Relaxed surfaces of Bi2SiSe4 (R-3m)

Miller indices refer to the conventional cell with roughly a = 4.1 Å, c = 38.7 Å. A slab's termination, or an adsorbate's site, needn't be the most stable one. Unless it was free, the lattice is the bulk crystal's, which may come from another functional.

A (0001) slab (2 Bi, 4 Se and 1 Si atoms), relaxed in r2SCAN+rVV10:
7
Lattice="4.0541 0 0 -2.027 3.5109 0 0 0 24.6453" pbc="T T F"
Se 0 0 7.234
Bi 0 2.341 8.829
Se 2.027 1.17 10.842
Si 0 0 12.323
Se 0 2.341 13.803
Bi 2.027 1.17 15.816
Se 0 0 17.411
